Relaxed structures: Pnma PdSi(011) on Fm-3m Cu(100)

2 cells of PdSi(011) on 12 of Cu(100), with [01-1] along [010]; the film is strained by +1.5% and −4.4% in the plane and +1.6% along its normal. The learned potential PET-MAD placed the film on the substrate, for up to three pairs of terminations. DFT then relaxed up to 6 Å on each side of the interface, with the rest of the substrate held and the rest of the film rigid, and the same atoms of each slab alone.

The interface (84 Cu, 32 Pd and 32 Si atoms), relaxed in r2SCAN+rVV10:
148
Lattice="-5.0479 5.0479 0 -7.5718 -7.5718 0 0 0 36" pbc="T T F"
Cu -7.572 -5.049 6.564
Cu -10.096 -2.525 6.564
Cu -7.572 -2.525 6.564
Cu -5.048 -2.525 6.564
Cu -10.096 -0.001 6.564
Cu -7.572 -0.001 6.564
Cu -5.048 -0.001 6.564
Cu -2.524 -0.001 6.564
Cu -7.572 2.523 6.564
Cu -5.048 2.523 6.564
Cu -2.524 2.523 6.564
Cu -5.048 5.047 6.564
Cu -6.311 -6.311 8.282
Cu -8.834 -3.787 8.282
Cu -6.311 -3.787 8.282
Cu -3.787 -3.787 8.282
Cu -8.834 -1.263 8.282
Cu -6.31 -1.263 8.282
Cu -3.787 -1.263 8.282
Cu -1.263 -1.263 8.282
Cu -6.31 1.261 8.282
Cu -3.787 1.261 8.282
Cu -1.263 1.261 8.282
Cu -3.787 3.784 8.282
Cu -7.571 -7.571 10.06
Cu -10.095 -5.047 10.06
Cu -7.571 -5.047 10.06
Cu -5.047 -5.047 10.06
Cu -10.095 -2.523 10.06
Cu -7.571 -2.523 10.06
Cu -5.047 -2.523 10.06
Cu -2.523 -2.523 10.06
Cu -7.571 0.001 10.06
Cu -5.047 0.001 10.06
Cu -2.523 0.001 10.06
Cu -5.047 2.525 10.06
Cu -6.31 -6.31 11.814
Cu -8.834 -3.786 11.814
Cu -6.31 -3.786 11.814
Cu -3.786 -3.786 11.814
Cu -8.834 -1.262 11.814
Cu -6.31 -1.262 11.814
Cu -3.786 -1.262 11.814
Cu -1.262 -1.262 11.814
Cu -6.31 1.262 11.814
Cu -3.786 1.262 11.814
Cu -1.262 1.262 11.814
Cu -3.786 3.786 11.814
Cu -7.531 -5.011 13.534
Cu -0.001 -0.001 13.527
Cu -5.086 2.483 13.537
Cu -2.525 2.525 13.528
Cu -5.024 -5.013 13.615
Cu -10.073 -2.502 13.59
Cu -7.545 -2.497 13.603
Cu -5.063 -2.533 13.614
Cu -2.55 -2.55 13.604
Cu -7.562 0.016 13.612
Cu -5.082 -0.024 13.616
Cu -2.546 -0.023 13.588
Cu -8.792 -6.27 15.23
Cu -3.828 3.742 15.233
Cu -6.344 -6.276 15.3
Cu -8.797 -3.826 15.29
Cu -3.82 1.293 15.304
Cu -6.272 3.751 15.295
Cu -3.831 -1.305 15.385
Cu -8.786 -1.212 15.381
Cu -6.306 -3.754 15.463
Cu -3.794 -3.774 15.498
Cu -6.317 -1.256 15.498
Cu -6.344 1.257 15.463
Cu -10.164 -2.641 16.81
Cu -2.395 0.08 16.825
Cu -7.693 -5.123 17.13
Cu -4.982 2.634 17.131
Cu -12.578 -2.495 17.166
Cu -7.717 -2.511 17.245
Cu -2.541 -2.375 17.247
Cu -10.153 -0.129 17.18
Cu -4.919 0.051 17.183
Cu -2.562 2.496 17.161
Cu -5.094 -2.53 17.401
Cu -7.576 0.043 17.392
Si -6.549 -3.937 18.756
Si -6.178 1.483 18.753
Si -9.777 -2.069 18.873
Si -3.01 -0.351 18.868
Pd -8.94 -4.308 19.481
Pd -5.815 3.87 19.473
Pd -6.911 -6.281 19.717
Pd -5.203 -0.613 19.709
Pd -9.509 0.125 19.713
Pd -3.839 1.837 19.71
Pd -3.125 -2.545 19.917
Pd -7.578 -1.95 19.919
Si -11.149 -3.462 20.497
Si -1.614 1.023 20.495
Si -5.395 -2.827 20.683
Si -7.294 0.322 20.681
Si -8.67 -3.309 21.7
Si -1.764 -1.451 21.695
Si -5.609 -5.303 21.759
Si -4.82 0.534 21.757
Pd -7.854 -5.495 22.523
Pd -4.628 2.78 22.523
Pd -4.035 -1.699 22.563
Pd -8.424 -1.037 22.564
Pd -6.398 -3.154 22.916
Pd -10.769 -2.482 22.869
Pd -2.592 0.646 22.867
Pd -6.968 1.324 22.917
Si -9.941 -4.657 23.665
Si -4.204 -3.969 23.679
Si -6.151 -0.869 23.677
Si -0.418 -0.181 23.666
Si -7.477 -4.496 24.777
Si -9.415 -1.38 24.777
Si -3.691 -0.71 24.777
Si -5.629 2.406 24.777
Pd -7.232 -2.222 25.55
Pd -11.686 -1.63 25.556
Pd -3.446 1.564 25.55
Pd -7.9 2.156 25.556
Pd -5.218 -4.327 25.903
Pd -9.579 -3.643 25.9
Pd -1.432 -0.541 25.903
Pd -5.794 0.143 25.9
Si -8.755 -5.85 26.691
Si -4.969 -2.064 26.691
Si -8.057 -0.108 26.691
Si -4.271 3.678 26.691
Si -6.334 -5.618 27.842
Si -8.288 -2.523 27.837
Si -2.548 -1.832 27.842
Si -4.502 1.263 27.837
Pd -6.085 -3.33 28.52
Pd -10.576 -2.777 28.516
Pd -2.299 0.456 28.52
Pd -6.79 1.009 28.516
Pd -8.51 -4.756 28.797
Pd -4.724 -0.971 28.797
Pd -9.149 -0.349 28.799
Pd -5.363 3.437 28.799
Si -7.602 -6.909 29.56
Si -3.816 -3.123 29.56
Si -7 -1.256 29.56
Si -3.214 2.53 29.56

The strained slab of Pnma PdSi(011) alone (32 Pd and 32 Si atoms), relaxed in r2SCAN+rVV10:
64
Lattice="-5.0479 5.0479 0 -7.5718 -7.5718 0 0 0 24" pbc="T T F"
Si -6.609 -4.132 6.565
Si -9.781 -2.256 6.565
Si -2.823 -0.346 6.565
Si -5.995 1.53 6.565
Pd -8.887 -4.393 7.419
Pd -5.101 -0.607 7.419
Pd -9.52 0.022 7.419
Pd -5.734 3.808 7.419
Pd -6.838 -6.374 7.64
Pd -3.052 -2.588 7.64
Pd -7.539 -2.027 7.641
Pd -3.753 1.759 7.641
Si -11.071 -3.528 8.328
Si -5.337 -2.843 8.327
Si -7.285 0.258 8.328
Si -1.551 0.943 8.327
Si -5.612 -5.249 9.5
Si -8.664 -3.253 9.5
Si -1.826 -1.463 9.5
Si -4.878 0.533 9.5
Pd -7.866 -5.463 10.312
Pd -4.08 -1.677 10.312
Pd -8.45 -0.999 10.312
Pd -4.664 2.787 10.312
Pd -6.414 -3.121 10.643
Pd -10.792 -2.45 10.645
Pd -2.628 0.665 10.644
Pd -7.006 1.336 10.645
Si -9.973 -4.63 11.429
Si -4.235 -3.938 11.431
Si -6.187 -0.844 11.429
Si -0.449 -0.152 11.431
Si -7.522 -4.456 12.538
Si -9.46 -1.339 12.538
Si -3.736 -0.67 12.538
Si -5.674 2.446 12.538
Pd -6.683 -6.638 13.316
Pd -2.897 -2.852 13.316
Pd -7.277 -2.182 13.311
Pd -3.491 1.604 13.311
Pd -5.263 -4.287 13.664
Pd -9.624 -3.603 13.661
Pd -1.477 -0.501 13.664
Pd -5.839 0.183 13.661
Si -8.8 -5.81 14.451
Si -5.014 -2.025 14.451
Si -8.102 -0.068 14.452
Si -4.316 3.718 14.452
Si -6.379 -5.578 15.603
Si -8.333 -2.483 15.598
Si -2.593 -1.792 15.603
Si -4.547 1.303 15.598
Pd -6.13 -3.29 16.28
Pd -10.621 -2.737 16.276
Pd -2.344 0.496 16.28
Pd -6.835 1.049 16.276
Pd -8.555 -4.716 16.558
Pd -4.769 -0.931 16.558
Pd -9.194 -0.309 16.56
Pd -5.408 3.476 16.56
Si -7.647 -6.869 17.321
Si -3.861 -3.083 17.321
Si -7.045 -1.216 17.32
Si -3.259 2.57 17.32
